Relaxed structures: P2/c MgWO4(110) on F-43m CdS(110)

2 cells of MgWO4(110) on 3 of CdS(110), with [1-10] along [1-1-2]; the film is strained by +3.5% and −2.0% in the plane and −0.1% along its normal. The learned potential PET-MAD placed the film on the substrate, for up to three pairs of terminations. DFT then relaxed up to 6 Å on each side of the interface, with the rest of the substrate held and the rest of the film rigid, and the same atoms of each slab alone.

The interface (33 Cd, 24 Mg, 96 O, 33 S and 24 W atoms), relaxed in r2SCAN+rVV10:
210
Lattice="4.1451 5.862 0 -8.2902 5.862 0 0 0 57.6" pbc="T T F"
S -2.065 1.59 6.561
S -6.21 7.452 6.561
S -2.065 7.452 6.561
Cd 0.007 0.443 7.21
Cd -4.138 6.305 7.21
Cd 0.007 6.305 7.21
Cd -2.067 2.965 8.658
Cd 2.078 2.965 8.658
Cd -2.067 8.827 8.658
S -4.14 4.418 8.827
S 0.005 4.418 8.827
S -4.14 10.28 8.827
S -2.069 1.511 10.798
S -6.214 7.373 10.798
S -2.069 7.373 10.798
Cd 0.003 0.048 10.892
Cd -4.142 5.91 10.892
Cd 0.003 5.91 10.892
Cd -2.072 2.931 12.903
Cd 2.072 2.931 12.903
S -4.145 4.396 12.903
S 0 4.397 12.903
Cd -2.072 8.793 12.903
S -4.145 10.258 12.903
Cd 0 0 14.975
S -2.073 1.466 14.975
Cd -4.145 5.862 14.975
Cd 0 5.862 14.975
S -6.218 7.327 14.975
S -2.073 7.328 14.975
Cd -2.072 2.931 17.048
Cd 2.072 2.931 17.048
S -4.145 4.396 17.048
S 0 4.397 17.048
Cd -2.072 8.793 17.048
S -4.145 10.258 17.048
Cd 0 0 19.12
S -2.073 1.466 19.12
Cd -4.145 5.862 19.12
Cd 0 5.862 19.12
S -6.218 7.327 19.12
S -2.073 7.328 19.12
Cd -2.072 2.931 21.193
Cd 2.072 2.931 21.193
S -4.145 4.396 21.193
S 0 4.397 21.193
Cd -2.072 8.793 21.193
S -4.145 10.258 21.193
Cd 0.006 0.038 23.209
Cd 0 5.897 23.234
S -2.071 1.496 23.286
Cd -4.16 5.852 23.256
S -2.093 7.323 23.256
S -6.206 7.351 23.266
Cd 2.1 2.986 25.337
S -4.206 4.36 25.322
S 0.005 4.405 25.283
S -4.094 10.268 25.27
Cd -2.083 3.004 25.36
Cd -2.097 8.691 25.407
Cd 0.108 0.438 26.867
Cd -4.258 6.107 27.093
Cd 0.007 6.008 27.204
S -2.052 1.505 27.393
S -2.078 7.288 27.464
S -6.218 7.588 27.481
O 0.64 5.609 29.399
O -4.479 5.776 29.433
O -0.34 2.724 29.608
O -3.316 8.887 29.706
Mg -1.885 1.429 29.971
Mg -5.957 4.37 30.156
W -3.618 7.208 30.259
W 0.477 4.098 30.366
O 2.139 3.68 30.744
O -7.044 5.898 30.738
O -2.922 2.929 30.752
O -2.044 6.645 30.751
O 2.939 6.415 31.799
O -4.56 7.377 31.766
O -0.449 4.474 31.851
O -1.176 9.353 31.854
W -7.684 6.21 32.347
W -3.497 3.274 32.38
Mg -5.54 9.047 32.543
O 0.956 2.096 32.626
O -3.169 5.02 32.648
Mg -1.418 6.142 32.557
O 0.348 7.085 32.704
O -3.796 10.027 32.695
O -1.987 2.649 33.43
O -6.144 5.593 33.41
O 1.581 4.706 33.513
O -2.582 7.657 33.503
Mg -0.17 3.517 33.689
Mg -4.318 6.446 33.668
W 1.852 6.465 33.744
W -2.284 9.416 33.742
O -0.476 0.447 34.218
O -4.614 3.375 34.235
O -1.101 5.284 34.405
O -5.253 8.208 34.399
O 1.191 6.775 35.372
O -2.954 9.706 35.372
O 0.526 2.858 35.497
O -3.619 5.789 35.497
W -1.797 5.638 36.007
W -5.942 8.569 36.007
Mg 0.24 8.551 36.058
Mg -3.905 11.482 36.058
O 2.669 4.459 36.242
O -1.476 7.39 36.242
O -2.086 3.566 36.276
O -6.231 6.497 36.276
O -0.927 1.185 37.097
O -5.072 4.116 37.097
O -0.316 5.008 37.062
O -4.461 7.939 37.062
W -0.606 2.938 37.333
W -4.751 5.869 37.333
Mg 1.503 5.889 37.28
Mg -2.642 8.82 37.28
O 1.215 2.788 37.842
O -2.93 5.719 37.842
O 0.551 7.665 37.966
O -3.595 10.596 37.966
O -1.26 3.271 38.962
O -5.405 6.202 38.962
O 2.221 5.217 39.087
O -1.924 8.148 39.087
Mg -2.21 5.048 39.649
Mg -6.355 7.979 39.649
W -0.102 7.997 39.597
W -4.247 10.928 39.597
O 0.219 0.956 39.832
O -3.926 3.887 39.832
O -0.391 5.925 39.866
O -4.536 8.856 39.866
O 0.768 3.544 40.687
O -3.377 6.475 40.687
O 1.379 7.367 40.652
O -2.766 10.298 40.652
Mg -0.947 2.386 40.87
Mg -5.093 5.317 40.87
W 1.089 5.296 40.923
W -3.056 8.227 40.923
O 2.91 5.147 41.432
O -1.235 8.078 41.432
O -1.9 4.162 41.556
O -6.045 7.093 41.556
O 0.435 5.63 42.552
O -3.71 8.561 42.552
O -0.229 1.714 42.677
O -4.374 4.644 42.677
W -2.552 4.494 43.187
W -6.697 7.425 43.187
Mg -0.515 7.406 43.239
Mg -4.66 10.337 43.239
O 1.913 3.315 43.422
O -2.232 6.246 43.422
O -2.841 2.422 43.456
O -6.986 5.353 43.456
O -1.071 3.864 44.243
O -5.216 6.795 44.243
O 2.463 5.903 44.278
O -1.682 8.834 44.278
W -1.361 1.793 44.513
W -5.506 4.724 44.513
Mg 0.747 4.745 44.46
Mg -3.398 7.676 44.46
O 0.46 1.644 45.022
O -3.685 4.575 45.022
O -0.205 6.521 45.147
O -4.35 9.451 45.147
O -2.053 2.146 46.119
O -6.199 5.077 46.119
O 1.462 4.064 46.283
O -2.683 6.996 46.283
Mg -2.99 3.899 46.846
Mg -7.135 6.83 46.846
W -0.87 6.823 46.775
W -5.015 9.754 46.775
O 3.553 5.648 47.018
O -0.592 8.579 47.018
O -1.173 4.779 47.101
O -5.318 7.71 47.101
O 0.022 2.408 47.85
O -4.123 5.339 47.85
O 0.639 6.198 47.814
O -3.506 9.129 47.814
Mg -1.744 1.303 47.991
Mg -5.889 4.234 47.991
W 0.356 4.148 48.133
W -3.789 7.08 48.133
O -2.755 2.944 48.71
O 2.177 3.931 48.679
O -6.9 5.875 48.71
O -1.968 6.862 48.679
O -1.082 0.944 49.828
O -5.227 3.875 49.828
O -0.225 4.472 49.762
O -4.37 7.402 49.762
W -3.655 3.219 50.237
W -7.801 6.15 50.237
Mg -1.302 5.991 50.389
Mg -5.448 8.922 50.389
O 0.038 7.498 50.976
O -4.108 10.429 50.976
O -2.714 4.519 51.053
O -6.859 7.449 51.053

The strained slab of P2/c MgWO4(110) alone (24 Mg, 96 O and 24 W atoms), relaxed in r2SCAN+rVV10:
144
Lattice="4.1451 5.862 0 -8.2902 5.862 0 0 0 35.84" pbc="T T F"
O -0.445 2.92 7.103
O -4.591 5.851 7.103
O 0.935 5.795 7.186
O -3.21 8.726 7.186
Mg -1.855 1.428 7.774
Mg -6.001 4.359 7.774
W 0.49 4.213 7.935
W -3.655 7.144 7.935
O -2.928 2.949 8.424
O 2.062 3.558 8.355
O -7.073 5.88 8.424
O -2.084 6.49 8.355
O -0.407 4.484 9.463
O 2.951 6.419 9.505
O -4.552 7.415 9.463
O -1.194 9.35 9.505
W -3.514 3.278 10.052
W -7.659 6.209 10.052
Mg -1.416 6.125 10.187
Mg -5.561 9.055 10.187
O 0.963 2.088 10.329
O -3.182 5.019 10.329
O 0.346 7.084 10.365
O -3.799 10.014 10.365
O -1.99 2.653 11.089
O -6.135 5.584 11.089
O 1.579 4.707 11.165
O -2.566 7.638 11.165
Mg -0.169 3.526 11.336
Mg -4.314 6.457 11.336
W 1.852 6.465 11.403
W -2.293 9.396 11.403
O -0.475 0.434 11.896
O -4.621 3.365 11.896
O -1.106 5.281 12.062
O -5.251 8.212 12.062
O 1.189 6.77 13.033
O -2.956 9.701 13.033
O 0.525 2.853 13.158
O -3.62 5.785 13.158
W -1.798 5.634 13.667
Mg 0.239 8.546 13.719
W -5.943 8.565 13.667
Mg -3.906 11.477 13.719
O -2.087 3.562 13.937
O 2.668 4.455 13.902
O -6.232 6.493 13.937
O -1.478 7.386 13.902
O -0.317 5.004 14.723
O -4.462 7.935 14.723
O -0.928 1.181 14.758
O -5.073 4.112 14.758
Mg 1.501 5.885 14.941
Mg -2.644 8.816 14.941
W -0.607 2.933 14.994
W -4.752 5.864 14.994
O 1.214 2.784 15.503
O -2.931 5.715 15.503
O 0.549 7.66 15.627
O -3.596 10.591 15.627
O -1.261 3.267 16.623
O -5.406 6.198 16.623
O 2.22 5.212 16.748
O -1.925 8.143 16.748
Mg -2.212 5.043 17.309
Mg -6.357 7.974 17.309
W -0.104 7.992 17.258
W -4.249 10.923 17.258
O 0.217 0.951 17.493
O -3.928 3.882 17.493
O -0.392 5.921 17.527
O -4.537 8.852 17.527
O 0.767 3.54 18.348
O -3.378 6.471 18.348
O 1.377 7.363 18.313
O -2.768 10.294 18.313
Mg -0.949 2.381 18.531
Mg -5.094 5.312 18.531
W 1.088 5.292 18.584
W -3.057 8.223 18.584
O 2.909 5.142 19.093
O -1.237 8.073 19.093
O -1.901 4.157 19.217
O -6.046 7.088 19.217
O 0.434 5.626 20.213
O -3.712 8.556 20.213
O -0.231 1.709 20.338
O -4.376 4.64 20.338
W -2.554 4.489 20.848
W -6.699 7.42 20.848
Mg -0.517 7.402 20.899
Mg -4.662 10.333 20.899
O -2.843 2.417 21.117
O 1.912 3.31 21.083
O -6.988 5.348 21.117
O -2.233 6.241 21.083
O -1.073 3.859 21.903
O 2.461 5.898 21.938
O -5.218 6.79 21.903
O -1.684 8.829 21.938
Mg 0.746 4.74 22.121
Mg -3.399 7.671 22.121
W -1.363 1.788 22.174
W -5.508 4.719 22.174
O 0.458 1.639 22.683
O -3.687 4.57 22.683
O -0.206 6.516 22.807
O -4.352 9.447 22.807
O -2.055 2.142 23.779
O -6.2 5.072 23.779
O 1.461 4.06 23.944
O -2.684 6.991 23.944
W -0.871 6.818 24.435
W -5.016 9.749 24.435
Mg -2.992 3.895 24.506
Mg -7.137 6.826 24.506
O 3.552 5.643 24.679
O -0.593 8.574 24.679
O -1.174 4.774 24.761
O -5.319 7.705 24.761
O 0.02 2.403 25.51
O -4.125 5.334 25.51
O 0.638 6.194 25.475
O -3.507 9.125 25.475
Mg -1.745 1.298 25.651
Mg -5.89 4.229 25.651
W 0.355 4.144 25.794
W -3.79 7.075 25.794
O 2.175 3.927 26.34
O -1.97 6.858 26.34
O -2.756 2.939 26.371
O -6.902 5.87 26.371
O -0.227 4.467 27.423
O -4.372 7.398 27.423
O -1.084 0.939 27.488
O -5.229 3.87 27.488
W -3.657 3.214 27.897
W -7.802 6.145 27.897
Mg -1.304 5.987 28.05
Mg -5.449 8.918 28.05
O 0.036 7.494 28.637
O -4.109 10.425 28.637
O -2.716 4.514 28.713
O -6.861 7.445 28.713

The interface (33 Cd, 24 Mg, 96 O, 33 S and 24 W atoms), relaxed in r2SCAN+rVV10:
210
Lattice="4.1451 5.862 0 -8.2902 5.862 0 0 0 60.48" pbc="T T F"
S -2.065 1.59 7.862
S -6.21 7.452 7.862
S -2.065 7.452 7.862
Cd 0.007 0.443 8.51
Cd -4.138 6.305 8.51
Cd 0.007 6.305 8.51
Cd -2.067 2.965 9.959
Cd 2.078 2.965 9.959
Cd -2.067 8.827 9.959
S -4.14 4.418 10.128
S 0.005 4.418 10.128
S -4.14 10.28 10.128
S -2.069 1.511 12.099
S -6.214 7.373 12.099
S -2.069 7.373 12.099
Cd 0.003 0.048 12.193
Cd -4.142 5.91 12.193
Cd 0.003 5.91 12.193
Cd -2.072 2.931 14.203
Cd 2.072 2.931 14.203
S -4.145 4.396 14.203
S 0 4.397 14.203
Cd -2.072 8.793 14.203
S -4.145 10.258 14.203
Cd 0 0 16.276
S -2.073 1.466 16.276
Cd -4.145 5.862 16.276
Cd 0 5.862 16.276
S -6.218 7.327 16.276
S -2.073 7.328 16.276
Cd -2.072 2.931 18.348
Cd 2.072 2.931 18.348
S -4.145 4.396 18.348
S 0 4.397 18.348
Cd -2.072 8.793 18.348
S -4.145 10.258 18.348
Cd 0 0 20.421
S -2.073 1.466 20.421
Cd -4.145 5.862 20.421
Cd 0 5.862 20.421
S -6.218 7.327 20.421
S -2.073 7.328 20.421
Cd -2.072 2.931 22.494
Cd 2.072 2.931 22.494
S -4.145 4.396 22.494
S 0 4.397 22.494
Cd -2.072 8.793 22.494
S -4.145 10.258 22.494
Cd 0.031 0.125 24.442
Cd -0.039 5.929 24.482
S -2.099 1.496 24.577
Cd -4.127 5.824 24.605
S -6.146 7.374 24.556
S -2.095 7.382 24.675
S -0.07 4.255 26.405
Cd 2.254 3.201 26.469
S -3.891 10.357 26.486
Cd -2.209 2.901 26.78
S -4.201 4.461 26.765
Cd -2.015 8.701 26.916
Cd 0.315 0.617 28
Cd 0.04 5.982 28.137
S 2.134 7.111 28.618
Cd -4.34 6.142 28.679
S -6.046 7.951 28.687
S -2.006 7.107 29.017
O -3.661 3.352 29.761
O -7.591 5.711 30.111
O -4.596 5.504 31.021
O -0.356 2.377 31.052
W -3.913 3.802 31.381
W 0.241 0.72 31.537
Mg -1.971 6.776 31.612
O -2.084 4.731 31.74
Mg 2.162 3.735 31.799
O 2.792 5.699 31.831
O -1.303 8.737 31.786
O -6.238 7.618 31.865
O -2.755 2.49 32.405
O 0.47 4.49 32.493
O -3.616 7.461 32.551
O -6.89 5.446 32.687
W -1.014 3.43 32.789
W -5.1 6.43 32.894
Mg 1.208 6.407 32.93
Mg -2.875 9.345 32.956
O -4.321 4.827 33.416
O -0.236 1.851 33.454
O -0.824 6.713 33.492
O -4.958 9.621 33.525
O -1.483 4.007 34.424
O -5.574 6.991 34.53
O 2.045 5.922 34.671
O -2.076 8.861 34.681
Mg 0.732 1.374 35.186
Mg -3.413 4.306 35.175
W 2.811 4.25 35.172
W -1.326 7.178 35.15
O 1.251 3.398 35.38
O -2.879 6.322 35.378
O 0.522 8.15 35.419
O -3.636 11.087 35.443
O -0.99 1.981 36.246
O -5.135 4.912 36.246
O -0.246 5.993 36.211
O -4.391 8.924 36.211
Mg -0.47 3.985 36.429
Mg -4.615 6.916 36.429
W 1.61 6.956 36.482
W -2.535 9.887 36.482
O 2.358 5.289 36.991
O -1.787 8.22 36.991
O -2.462 4.29 37.115
O -6.607 7.221 37.115
O 1.077 7.462 38.111
O -3.068 10.393 38.111
O 0.404 3.532 38.236
O -3.742 6.463 38.236
W 1.153 1.864 38.746
W -2.992 4.795 38.746
Mg 3.231 4.835 38.798
Mg -0.914 7.766 38.798
O -0.392 0.978 38.981
O -4.537 3.909 38.981
O -1.135 5.758 39.015
O -5.28 8.689 39.015
O -1.905 3.609 39.801
O 1.496 5.459 39.836
O -6.05 6.54 39.801
O -2.649 8.39 39.836
Mg -2.129 1.601 40.019
Mg -6.274 4.532 40.019
W -0.049 4.572 40.072
W -4.194 7.503 40.072
O 0.699 2.905 40.581
O -3.446 5.836 40.581
O 0.025 7.769 40.706
O -4.12 10.7 40.706
O -0.582 5.078 41.701
O -4.726 8.009 41.701
O -1.255 1.148 41.826
O -5.401 4.079 41.826
W 3.639 5.342 42.336
W -0.506 8.273 42.336
Mg 1.572 2.451 42.388
Mg -2.573 5.382 42.388
O -2.794 3.374 42.605
O 2.094 4.456 42.571
O -6.939 6.305 42.605
O -2.051 7.387 42.571
O -0.163 3.075 43.426
O -4.308 6.006 43.426
O 0.582 7.087 43.392
O -3.563 10.018 43.392
Mg 0.357 5.079 43.609
Mg -3.788 8.009 43.609
W -1.708 2.188 43.662
W -5.853 5.119 43.662
O 3.185 6.383 44.171
O -0.96 9.314 44.171
O -1.634 5.384 44.296
O -5.779 8.315 44.296
O -2.24 2.694 45.291
O -6.385 5.625 45.291
O 1.231 4.626 45.416
O -2.914 7.557 45.416
W 1.98 2.958 45.926
W -2.165 5.889 45.926
Mg -0.087 0.067 45.978
Mg -4.232 2.998 45.978
O 0.435 2.072 46.161
O -3.71 5.003 46.161
O -0.308 6.852 46.195
O -4.453 9.783 46.195
O -1.068 4.692 46.96
O 2.336 6.518 47.025
O -5.213 7.623 46.96
O -1.809 9.449 47.025
Mg -1.284 2.677 47.231
Mg -5.429 5.608 47.231
W 0.778 5.662 47.223
W -3.367 8.594 47.223
O 1.536 3.99 47.734
O -2.609 6.921 47.734
O -3.209 2.962 47.948
O -7.354 5.893 47.948
O 0.234 6.151 48.862
O -3.911 9.082 48.862
O -0.328 2.181 48.957
O -4.473 5.112 48.957
Mg 2.307 3.523 49.506
Mg -1.838 6.454 49.506
W -3.688 3.563 49.579
W -7.833 6.494 49.579
O -1.943 4.502 49.936
O 3.118 5.417 49.882
O -6.088 7.433 49.936
O -1.026 8.348 49.882
Mg 1.411 6.175 50.493
Mg -2.734 9.106 50.493
O -2.595 2.282 50.663
O 0.758 4.25 50.696
O -6.74 5.213 50.663
O -3.387 7.181 50.696
W -0.801 3.273 51.085
W -4.947 6.204 51.085
O -0.107 1.615 51.377
O -4.252 4.546 51.377
O -1.177 3.862 52.627
O -5.322 6.793 52.627

The strained slab of P2/c MgWO4(110) alone (24 Mg, 96 O and 24 W atoms), relaxed in r2SCAN+rVV10:
144
Lattice="4.1451 5.862 0 -8.2902 5.862 0 0 0 36" pbc="T T F"
O -3.504 3.168 6.583
O -7.649 6.099 6.583
O -0.445 2.483 7.821
O -4.59 5.414 7.821
W 0.253 0.824 8.123
W -3.892 3.755 8.123
O -2.099 4.741 8.545
O 2.844 5.707 8.505
O -6.244 7.671 8.545
O -1.301 8.638 8.505
Mg 2.181 3.782 8.691
Mg -1.964 6.713 8.691
O -2.75 2.512 9.27
O 0.476 4.53 9.322
O -6.895 5.443 9.27
O -3.669 7.461 9.322
W -1.008 3.449 9.617
W -5.153 6.38 9.617
Mg 1.284 6.423 9.698
Mg -2.861 9.354 9.698
O -0.219 1.9 10.239
O -4.364 4.831 10.239
O -0.785 6.725 10.337
O -4.93 9.656 10.337
O -1.485 4.051 11.249
O -5.63 6.981 11.25
O 2.062 5.956 11.466
O -2.083 8.887 11.466
Mg 0.735 1.403 11.965
Mg -3.41 4.334 11.965
W 2.82 4.283 11.977
W -1.325 7.214 11.977
O 1.263 3.427 12.18
O -2.882 6.358 12.18
O 0.521 8.186 12.241
O -3.624 11.117 12.241
O -0.985 2.011 13.044
O -5.13 4.942 13.044
O -0.241 6.023 13.009
O -4.386 8.954 13.009
Mg -0.465 4.015 13.227
Mg -4.61 6.946 13.227
W 1.615 6.986 13.28
W -2.53 9.917 13.28
O 2.363 5.319 13.789
O -1.782 8.25 13.789
O -2.457 4.321 13.913
O -6.602 7.252 13.913
O 1.082 7.492 14.909
O -3.063 10.423 14.909
O 0.408 3.562 15.034
O -3.737 6.493 15.034
W 1.158 1.894 15.544
W -2.987 4.825 15.544
Mg 3.236 4.865 15.595
Mg -0.909 7.796 15.595
O -0.387 1.008 15.779
O -4.532 3.939 15.779
O -1.13 5.788 15.813
O -5.275 8.719 15.813
O -1.9 3.639 16.599
O 1.501 5.489 16.634
O -6.045 6.57 16.599
O -2.644 8.42 16.634
Mg -2.124 1.631 16.817
Mg -6.269 4.561 16.817
W -0.044 4.602 16.87
W -4.189 7.533 16.87
O 0.704 2.935 17.379
O -3.441 5.866 17.379
O 0.03 7.798 17.503
O -4.115 10.729 17.503
O -0.576 5.108 18.499
O -4.721 8.039 18.499
O -1.25 1.178 18.624
O -5.395 4.109 18.624
W 3.644 5.372 19.134
W -0.501 8.303 19.134
Mg 1.577 2.481 19.185
Mg -2.568 5.412 19.185
O -2.789 3.404 19.403
O 2.099 4.486 19.369
O -6.934 6.335 19.403
O -2.046 7.417 19.369
O -0.158 3.105 20.224
O -4.303 6.036 20.224
O 0.587 7.117 20.189
O -3.558 10.048 20.189
Mg 0.363 5.109 20.407
Mg -3.783 8.04 20.407
W -1.703 2.218 20.46
W -5.848 5.149 20.46
O 3.19 6.413 20.969
O -0.955 9.344 20.969
O -1.629 5.414 21.093
O -5.774 8.345 21.093
O -2.235 2.724 22.089
O -6.38 5.655 22.089
O 1.236 4.656 22.214
O -2.909 7.587 22.214
W 1.985 2.988 22.724
W -2.16 5.919 22.724
Mg -0.082 0.097 22.775
Mg -4.227 3.028 22.775
O 0.441 2.102 22.959
O -3.705 5.033 22.959
O -0.303 6.882 22.993
O -4.448 9.813 22.993
O -1.063 4.722 23.758
O 2.341 6.548 23.823
O -5.208 7.653 23.758
O -1.804 9.479 23.823
Mg -1.279 2.707 24.029
Mg -5.424 5.638 24.029
W 0.783 5.693 24.021
W -3.362 8.623 24.021
O 1.541 4.02 24.532
O -2.604 6.951 24.532
O -3.204 2.992 24.746
O -7.349 5.923 24.746
O 0.239 6.181 25.66
O -3.906 9.112 25.66
O -0.323 2.211 25.755
O -4.468 5.142 25.755
Mg 2.312 3.553 26.304
Mg -1.833 6.484 26.304
W 0.462 0.662 26.377
W -3.683 3.593 26.377
O -1.938 4.532 26.734
O 3.123 5.447 26.679
O -6.083 7.463 26.734
O -1.021 8.378 26.679
Mg 1.416 6.205 27.291
Mg -2.729 9.136 27.291
O -2.59 2.312 27.46
O 0.763 4.28 27.494
O -6.735 5.243 27.46
O -3.382 7.211 27.494
W -0.796 3.303 27.882
W -4.941 6.234 27.882
O -0.102 1.645 28.175
O -4.247 4.576 28.175
O -1.172 3.892 29.424
O -5.317 6.823 29.424
